Relaxed structures from a DFT study of interstitial Cl at the 90° Shockley partial in Ge (Fd-3m)

They can include metastable forms and reference structures, such as a clean host or a free molecule. Learned potentials proposed many of the starting structures, and made any amorphous part.

The defect in the dipole's cell (ClGe576, charge +1), relaxed in r2SCAN:
577
Lattice="19.6782 -19.7375 0.0104 21.9969 19.7375 -0.0297 0 0 16.0607" pbc="T T T"
Ge 20.543 -16.857 0.006
Ge 22.817 -16.018 0.009
Ge 22.712 -13.561 0.007
Ge 18.099 -12.715 0.009
Ge 24.988 -12.696 0.005
Ge 11.007 -10.292 0.013
Ge 18.043 -10.253 0.005
Ge 24.953 -10.255 0.001
Ge 20.361 -9.443 0.004
Ge 20.374 -6.984 0.005
Ge 15.732 -6.159 0
Ge 22.695 -6.168 0.001
Ge 29.571 -6.208 0.014
Ge 8.611 -6.147 0.008
Ge 29.59 -3.766 0.022
Ge 15.826 -3.69 0
Ge 22.781 -3.708 -0.001
Ge 3.833 -2.881 0.019
Ge 18.197 -2.88 0
Ge 18.505 -0.427 0.007
Ge 1.145 0.412 0.028
Ge 7.684 2.914 -0.006
Ge 21.129 2.868 -0.002
Ge 14.356 3.019 0.016
Ge 23.471 3.701 -0.007
Ge 16.656 3.767 0.002
Ge 30.628 6.102 0.015
Ge 16.718 6.203 0.005
Ge 23.596 6.162 -0.004
Ge 19.022 7.01 -0.003
Ge 25.937 6.972 -0.004
Ge 25.976 9.442 -0.004
Ge 12.161 9.457 -0.014
Ge 19.044 9.457 0
Ge 14.458 10.259 0.023
Ge 21.348 10.283 -0.009
Ge 28.309 10.259 0.006
Ge 21.314 12.74 -0.011
Ge 28.288 12.737 -0.006
Ge 16.718 13.51 -0.015
Ge 23.62 13.562 -0.013
Ge 23.528 16.022 -0.014
Ge 18.899 16.833 -0.015
Ge 3.507 -0.417 0.08
Ge 7.955 0.446 0.07
Ge 14.43 12.692 0.057
Ge 31.898 -2.987 0.16
Ge 13.92 0.642 0.274
Ge 32.438 -0.642 0.69
Ge 11.603 0.648 1.304
Ge 34.77 -0.627 1.738
Ge 11.046 3.001 1.841
Ge 12.197 -6.085 1.942
Ge 12.23 -3.58 1.874
Ge 24.307 0.396 1.937
Ge 8.725 7.066 1.937
Ge 17.118 -16.851 2.016
Ge 19.399 -16.012 2.021
Ge 19.262 -13.556 2.017
Ge 26.135 -13.529 1.998
Ge 14.594 -12.731 2.018
Ge 21.559 -12.734 2.014
Ge 21.507 -10.281 2.011
Ge 28.381 -10.251 1.982
Ge 14.542 -10.249 2.009
Ge 23.806 -9.456 2.012
Ge 30.693 -9.497 2.002
Ge 9.835 -9.439 2.024
Ge 16.876 -9.436 2.019
Ge 30.68 -7.079 2.01
Ge 16.885 -6.965 2.021
Ge 23.811 -7.012 2.01
Ge 9.843 -6.928 2.011
Ge 19.227 -6.162 2.017
Ge 26.114 -6.213 2.002
Ge 26.163 -3.776 2.003
Ge 5.036 -3.691 2.033
Ge 19.318 -3.698 2.02
Ge 28.463 -3.024 2.038
Ge 35.22 -3.016 2.008
Ge 21.663 -2.877 2.009
Ge 7.357 -2.83 2.042
Ge 14.673 -2.818 1.986
Ge 28.603 -0.596 1.953
Ge 21.94 -0.423 1.989
Ge 17.481 0.423 2.038
Ge 39.393 0.418 1.984
Ge 24.613 2.85 1.993
Ge 4.286 2.884 2.013
Ge 17.708 2.881 2.014
Ge 26.998 3.64 1.986
Ge 20.026 3.706 2.009
Ge 6.526 3.767 1.979
Ge 34.929 3.846 1.983
Ge 13.274 3.898 1.997
Ge 27.105 6.123 1.996
Ge 20.138 6.164 2.006
Ge 34.223 6.207 1.993
Ge 13.301 6.303 2.01
Ge 29.466 6.925 2.036
Ge 15.609 7.038 2.013
Ge 22.457 6.995 2.003
Ge 29.501 9.43 2.013
Ge 15.611 9.465 2.025
Ge 22.495 9.457 2.003
Ge 17.903 10.284 2.007
Ge 24.816 10.278 2.001
Ge 17.865 12.727 2.005
Ge 24.794 12.745 1.999
Ge 20.153 13.556 1.999
Ge 27.114 13.578 2.002
Ge 20.058 16.006 1.991
Ge 22.338 16.844 1.991
Ge 22.037 19.307 2
Ge 32.967 -6.279 2.104
Ge 15.17 -0.387 2.084
Ge 4.68 0.431 2.087
Cl 33.177 2.312 2.109
Ge 30.875 2.581 2.11
Ge 32.95 -3.855 2.162
Ge 7.092 -0.359 2.196
Ge 30.844 0.145 2.39
Ge 11.739 -0.359 3.606
Ge 35.803 0.364 3.816
Ge 11.128 -2.768 3.909
Ge 38.204 -0.436 3.937
Ge 9.895 3.853 3.861
Ge 9.879 6.276 3.921
Ge 20.551 -16.853 4.036
Ge 22.823 -16.011 4.033
Ge 15.783 -13.56 4.034
Ge 22.708 -13.562 4.024
Ge 18.094 -12.73 4.027
Ge 24.992 -12.732 4.017
Ge 11.005 -10.299 4.027
Ge 18.043 -10.268 4.024
Ge 24.944 -10.29 4.016
Ge 20.36 -9.454 4.021
Ge 27.235 -9.474 3.999
Ge 13.342 -9.429 4.01
Ge 27.226 -7.05 4.011
Ge 20.375 -6.996 4.02
Ge 13.351 -6.923 3.985
Ge 29.537 -6.323 4.016
Ge 22.691 -6.173 4.018
Ge 8.681 -6.059 4.03
Ge 15.713 -6.13 4.027
Ge 29.548 -3.922 4.031
Ge 36.338 -3.767 4.04
Ge 22.776 -3.718 4.016
Ge 15.781 -3.649 4.035
Ge 8.67 -3.537 4.023
Ge 3.804 -2.891 4.031
Ge 18.173 -2.865 4.03
Ge 25.093 -2.904 4.012
Ge 3.487 -0.427 4.037
Ge 25.287 -0.446 3.996
Ge 27.594 0.341 3.961
Ge 1.164 0.421 4.012
Ge 20.853 0.414 4.036
Ge 14.292 2.907 3.98
Ge 21.142 2.869 4.015
Ge 7.632 3.014 4.014
Ge 16.601 3.713 4.017
Ge 23.486 3.697 4.006
Ge 16.696 6.167 4.019
Ge 23.608 6.165 4.007
Ge 32.999 6.925 4.034
Ge 19.004 6.986 4.012
Ge 25.953 6.979 4.004
Ge 12.164 7.072 4.014
Ge 19.034 9.438 4.01
Ge 12.155 9.49 4.021
Ge 25.996 9.459 4.003
Ge 14.467 10.248 4.04
Ge 21.337 10.271 4.011
Ge 28.334 10.294 4.013
Ge 21.305 12.728 4.008
Ge 28.336 12.79 4.004
Ge 16.719 13.527 4.022
Ge 23.608 13.551 4.005
Ge 23.508 16.008 3.999
Ge 18.909 16.847 3.998
Ge 16.012 -16.02 4.078
Ge 18.484 -0.411 4.087
Ge 14.03 0.445 4.062
Ge 28.028 2.79 4.074
Ge 35.737 2.855 4.077
Ge 30.626 6.083 4.07
Ge 14.449 12.67 4.075
Ge 31.777 -3.014 4.18
Ge 8.055 0.625 4.3
Ge 30.444 3.585 4.259
Ge 31.173 -0.676 4.733
Ge 10.363 0.638 5.343
Ge 28.87 -0.67 5.767
Ge 34.899 -0.439 5.934
Ge 39.377 0.406 5.949
Ge 10.928 2.979 5.868
Ge 19.255 -13.563 6.042
Ge 26.135 -13.514 6.04
Ge 14.577 -12.734 6.031
Ge 21.554 -12.739 6.036
Ge 14.537 -10.258 6.015
Ge 21.504 -10.284 6.032
Ge 28.39 -10.262 6.001
Ge 23.804 -9.461 6.024
Ge 30.688 -9.465 6.038
Ge 9.835 -9.445 6.039
Ge 16.87 -9.444 6.026
Ge 16.89 -6.976 6.024
Ge 23.811 -7.016 6.026
Ge 30.679 -7.046 6.046
Ge 9.842 -6.939 6.033
Ge 19.229 -6.169 6.026
Ge 26.115 -6.217 6.019
Ge 12.191 -6.093 6.01
Ge 26.159 -3.784 6.022
Ge 5.018 -3.714 6.028
Ge 19.327 -3.708 6.026
Ge 12.218 -3.59 5.984
Ge 28.46 -3.048 6.013
Ge 21.67 -2.881 6.026
Ge 35.165 -2.913 6.016
Ge 7.319 -2.827 6.019
Ge 21.951 -0.428 6.041
Ge 24.277 0.412 6.027
Ge 4.292 2.896 6.031
Ge 17.694 2.874 6.029
Ge 24.573 2.867 6.039
Ge 13.234 3.743 5.995
Ge 20.022 3.699 6.021
Ge 34.341 3.681 6.002
Ge 6.538 3.79 6.044
Ge 13.269 6.188 6.005
Ge 20.135 6.161 6.02
Ge 27.096 6.153 6.022
Ge 34.253 6.15 6.022
Ge 8.741 7.044 5.956
Ge 15.573 6.993 6.027
Ge 22.459 6.985 6.017
Ge 15.593 9.433 6.044
Ge 22.494 9.447 6.016
Ge 29.493 9.452 6.028
Ge 17.894 10.252 6.019
Ge 24.817 10.264 6.014
Ge 17.868 12.695 6.015
Ge 24.788 12.731 6.01
Ge 20.148 13.557 6.013
Ge 27.106 13.558 6.011
Ge 20.062 16.015 6.011
Ge 22.346 16.847 6.009
Ge 22.058 19.313 5.985
Ge 17.131 -16.865 6.086
Ge 19.406 -16.02 6.063
Ge 32.976 -6.265 6.087
Ge 32.947 -3.843 6.137
Ge 14.627 -2.816 6.068
Ge 6.81 -0.388 6.129
Ge 4.509 0.429 6.069
Ge 17.308 0.429 6.096
Ge 32.007 2.784 6.117
Ge 26.928 3.684 6.058
Ge 29.457 6.963 6.055
Ge 14.884 -0.347 6.203
Ge 32.606 0.376 6.403
Ge 10.232 -0.393 7.619
Ge 10.85 -2.806 7.916
Ge 27.917 0.336 7.858
Ge 36.038 0.38 7.92
Ge 9.902 3.841 7.909
Ge 15.755 -13.563 8.045
Ge 22.716 -13.56 8.043
Ge 18.072 -12.735 8.045
Ge 24.991 -12.693 8.038
Ge 11.011 -10.296 8.045
Ge 18.03 -10.268 8.04
Ge 24.956 -10.252 8.035
Ge 13.349 -9.455 8.024
Ge 20.351 -9.45 8.038
Ge 27.256 -9.436 8.009
Ge 13.376 -6.967 8.001
Ge 20.373 -6.989 8.039
Ge 27.268 -6.997 8.025
Ge 15.729 -6.16 8.033
Ge 22.696 -6.167 8.035
Ge 29.575 -6.198 8.048
Ge 8.611 -6.147 8.039
Ge 36.317 -3.787 8.005
Ge 8.529 -3.671 8.027
Ge 15.825 -3.691 8.034
Ge 22.791 -3.706 8.036
Ge 18.194 -2.881 8.034
Ge 25.122 -2.885 8.027
Ge 18.502 -0.428 8.042
Ge 25.494 -0.44 7.962
Ge 38.345 -0.434 7.983
Ge 20.831 0.416 8.025
Ge 28.197 2.803 7.98
Ge 35.539 2.819 8.023
Ge 7.691 2.914 8.023
Ge 21.123 2.869 8.039
Ge 14.353 3.019 8.044
Ge 23.463 3.703 8.044
Ge 37.85 3.709 8.023
Ge 16.651 3.769 8.032
Ge 30.652 6.086 8.039
Ge 16.717 6.205 8.036
Ge 23.599 6.164 8.03
Ge 9.873 6.262 7.965
Ge 33.002 6.936 8.021
Ge 12.17 7.036 8.008
Ge 19.02 7.012 8.028
Ge 25.943 6.974 8.033
Ge 25.978 9.443 8.028
Ge 12.163 9.456 8.017
Ge 19.043 9.46 8.031
Ge 21.347 10.285 8.022
Ge 28.312 10.257 8.04
Ge 21.313 12.741 8.021
Ge 28.289 12.736 8.025
Ge 16.717 13.514 8.012
Ge 23.619 13.563 8.019
Ge 23.526 16.022 8.019
Ge 18.892 16.836 8.012
Ge 20.558 -16.857 8.066
Ge 22.828 -16.016 8.056
Ge 29.603 -3.754 8.057
Ge 3.833 -2.881 8.052
Ge 3.507 -0.418 8.115
Ge 1.145 0.412 8.066
Ge 7.956 0.445 8.102
Ge 30.624 3.583 8.055
Ge 14.459 10.258 8.052
Ge 14.431 12.691 8.086
Ge 31.913 -2.986 8.179
Ge 13.919 0.642 8.303
Ge 32.474 -0.642 8.697
Ge 11.602 0.648 9.335
Ge 34.785 -0.626 9.749
Ge 12.229 -3.58 9.905
Ge 11.048 3.001 9.871
Ge 19.253 -13.558 10.048
Ge 26.141 -13.527 10.029
Ge 14.515 -12.795 10.047
Ge 21.554 -12.732 10.045
Ge 14.508 -10.299 10.04
Ge 21.511 -10.275 10.041
Ge 28.384 -10.25 10.012
Ge 16.846 -9.464 10.049
Ge 30.696 -9.496 10.032
Ge 23.813 -9.441 10.042
Ge 30.684 -7.078 10.039
Ge 23.833 -6.99 10.041
Ge 9.843 -6.929 10.041
Ge 19.217 -6.172 10.047
Ge 26.143 -6.173 10.033
Ge 12.196 -6.085 9.972
Ge 26.227 -3.72 10.035
Ge 35.216 -3.014 10.037
Ge 21.663 -2.879 10.04
Ge 14.67 -2.818 10.017
Ge 28.793 -0.456 9.99
Ge 21.947 -0.423 10.021
Ge 24.318 0.402 9.969
Ge 39.371 0.418 10.016
Ge 4.307 2.883 10.044
Ge 17.698 2.882 10.045
Ge 24.643 2.855 10.023
Ge 34.18 3.532 10.025
Ge 27.046 3.64 10.016
Ge 20.012 3.71 10.04
Ge 6.542 3.769 10.01
Ge 13.274 3.898 10.027
Ge 27.124 6.122 10.025
Ge 34.169 6.052 10.021
Ge 20.136 6.166 10.036
Ge 13.301 6.303 10.04
Ge 15.608 7.039 10.044
Ge 22.456 6.999 10.034
Ge 8.729 7.067 9.967
Ge 29.508 9.422 10.043
Ge 22.494 9.46 10.033
Ge 17.9 10.288 10.038
Ge 24.816 10.28 10.031
Ge 17.861 12.733 10.036
Ge 24.794 12.746 10.03
Ge 20.149 13.558 10.03
Ge 27.115 13.577 10.032
Ge 20.049 16.008 10.021
Ge 22.329 16.846 10.022
Ge 22.022 19.308 10.032
Ge 17.062 -16.855 10.05
Ge 19.361 -16.015 10.053
Ge 9.839 -9.439 10.054
Ge 16.873 -6.984 10.052
Ge 32.968 -6.278 10.132
Ge 5.037 -3.692 10.064
Ge 19.316 -3.705 10.051
Ge 28.54 -2.918 10.072
Ge 7.358 -2.831 10.073
Ge 15.166 -0.387 10.114
Ge 4.684 0.429 10.12
Ge 17.475 0.425 10.069
Ge 31.712 2.759 10.14
Ge 29.488 6.916 10.065
Ge 15.61 9.467 10.056
Ge 32.95 -3.854 10.19
Ge 7.095 -0.36 10.228
Ge 31.09 0.353 10.436
Ge 11.738 -0.36 11.636
Ge 11.128 -2.768 11.939
Ge 35.757 0.351 11.859
Ge 9.9 3.853 11.894
Ge 20.565 -16.852 12.04
Ge 22.833 -16.009 12.049
Ge 15.746 -13.583 12.046
Ge 22.711 -13.559 12.05
Ge 24.995 -12.728 12.045
Ge 18.03 -10.283 12.049
Ge 24.948 -10.285 12.043
Ge 20.351 -9.461 12.048
Ge 27.239 -9.468 12.027
Ge 13.339 -9.429 12.037
Ge 20.375 -6.999 12.047
Ge 27.234 -7.042 12.038
Ge 13.35 -6.925 12.014
Ge 29.543 -6.312 12.042
Ge 22.694 -6.17 12.046
Ge 22.79 -3.713 12.041
Ge 25.111 -2.891 12.036
Ge 25.331 -0.434 12.012
Ge 38.176 -0.437 11.968
Ge 1.159 0.42 12.04
Ge 27.647 0.373 11.968
Ge 35.499 2.822 12.01
Ge 14.289 2.907 12.012
Ge 21.137 2.87 12.035
Ge 7.64 3.014 12.046
Ge 16.596 3.715 12.049
Ge 23.479 3.7 12.016
Ge 37.83 3.687 12.018
Ge 16.694 6.168 12.05
Ge 23.611 6.166 12.032
Ge 9.882 6.275 11.952
Ge 33.001 6.925 12.036
Ge 19.002 6.989 12.042
Ge 25.958 6.98 12.027
Ge 12.166 7.072 12.045
Ge 19.032 9.44 12.04
Ge 25.997 9.459 12.031
Ge 21.335 10.273 12.041
Ge 28.337 10.293 12.038
Ge 21.303 12.73 12.038
Ge 28.337 12.789 12.033
Ge 23.607 13.552 12.034
Ge 23.505 16.008 12.027
Ge 18.898 16.849 12.03
Ge 18.066 -12.749 12.051
Ge 11.01 -10.302 12.056
Ge 8.681 -6.059 12.059
Ge 15.711 -6.131 12.055
Ge 29.564 -3.907 12.055
Ge 36.327 -3.763 12.076
Ge 15.779 -3.65 12.063
Ge 8.671 -3.538 12.053
Ge 3.803 -2.892 12.06
Ge 18.17 -2.865 12.057
Ge 3.484 -0.428 12.065
Ge 18.481 -0.411 12.114
Ge 14.029 0.445 12.093
Ge 20.848 0.415 12.059
Ge 28.152 2.804 12.065
Ge 30.647 6.078 12.109
Ge 12.157 9.489 12.051
Ge 14.466 10.25 12.072
Ge 14.446 12.673 12.107
Ge 16.715 13.531 12.056
Ge 31.791 -3.004 12.212
Ge 30.61 3.574 12.183
Ge 8.058 0.624 12.331
Ge 31.222 -0.653 12.745
Ge 10.364 0.637 13.374
Ge 28.897 -0.658 13.777
Ge 10.929 2.978 13.903
Ge 17.124 -16.864 14.008
Ge 19.401 -16.02 14.039
Ge 14.536 -10.257 14.041
Ge 28.39 -10.262 14.029
Ge 26.119 -6.211 14.045
Ge 12.191 -6.093 14.038
Ge 26.167 -3.777 14.048
Ge 12.217 -3.59 14.014
Ge 28.471 -3.036 14.035
Ge 21.671 -2.88 14.047
Ge 7.319 -2.827 14.049
Ge 34.89 -0.439 13.993
Ge 24.28 0.414 14.031
Ge 39.362 0.403 13.974
Ge 24.577 2.868 14.033
Ge 13.234 3.743 14.029
Ge 20.022 3.7 14.045
Ge 26.931 3.684 14.009
Ge 13.269 6.188 14.037
Ge 20.135 6.161 14.048
Ge 27.095 6.152 14.047
Ge 34.251 6.152 14.034
Ge 8.742 7.045 13.985
Ge 22.459 6.985 14.042
Ge 22.494 9.447 14.044
Ge 17.893 10.252 14.05
Ge 24.817 10.264 14.041
Ge 17.867 12.695 14.046
Ge 24.788 12.731 14.038
Ge 20.147 13.557 14.044
Ge 27.106 13.557 14.039
Ge 20.06 16.015 14.039
Ge 22.344 16.847 14.037
Ge 22.049 19.312 14.012
Ge 19.253 -13.562 14.057
Ge 26.135 -13.513 14.067
Ge 14.576 -12.733 14.052
Ge 21.553 -12.738 14.059
Ge 21.505 -10.283 14.057
Ge 23.805 -9.459 14.05
Ge 30.689 -9.465 14.066
Ge 9.836 -9.444 14.062
Ge 16.87 -9.444 14.054
Ge 16.89 -6.976 14.05
Ge 23.814 -7.013 14.053
Ge 30.679 -7.045 14.073
Ge 9.842 -6.939 14.063
Ge 32.974 -6.26 14.121
Ge 19.23 -6.168 14.052
Ge 5.018 -3.714 14.056
Ge 19.327 -3.708 14.05
Ge 35.164 -2.912 14.066
Ge 14.627 -2.815 14.097
Ge 21.953 -0.428 14.057
Ge 4.51 0.429 14.095
Ge 17.307 0.429 14.124
Ge 4.292 2.896 14.053
Ge 17.694 2.874 14.057
Ge 34.331 3.681 14.063
Ge 6.538 3.79 14.071
Ge 15.573 6.994 14.059
Ge 29.455 6.966 14.072
Ge 15.593 9.434 14.075
Ge 29.493 9.454 14.056
Ge 32.943 -3.836 14.178
Ge 6.81 -0.389 14.158
Ge 14.884 -0.347 14.232
Ge 32.001 2.78 14.182
Ge 32.598 0.37 14.469
Ge 10.231 -0.393 15.651
Ge 10.851 -2.806 15.946
Ge 27.88 0.311 15.867
Ge 35.756 2.86 15.946
Ge 9.898 3.841 15.941
Ge 16.017 -15.994 16.02
Ge 27.253 -9.44 16.037
Ge 13.377 -6.965 16.03
Ge 36.324 -3.793 16.042
Ge 25.108 -2.894 16.049
Ge 25.464 -0.447 15.977
Ge 38.35 -0.438 16.023
Ge 20.836 0.416 16.047
Ge 36.046 0.383 15.976
Ge 28.081 2.793 15.972
Ge 30.461 3.604 15.984
Ge 9.871 6.262 15.995
Ge 32.998 6.937 16.025
Ge 12.168 7.037 16.039
Ge 15.789 -13.537 16.056
Ge 13.352 -9.454 16.051
Ge 27.262 -7.003 16.053
Ge 8.529 -3.671 16.058
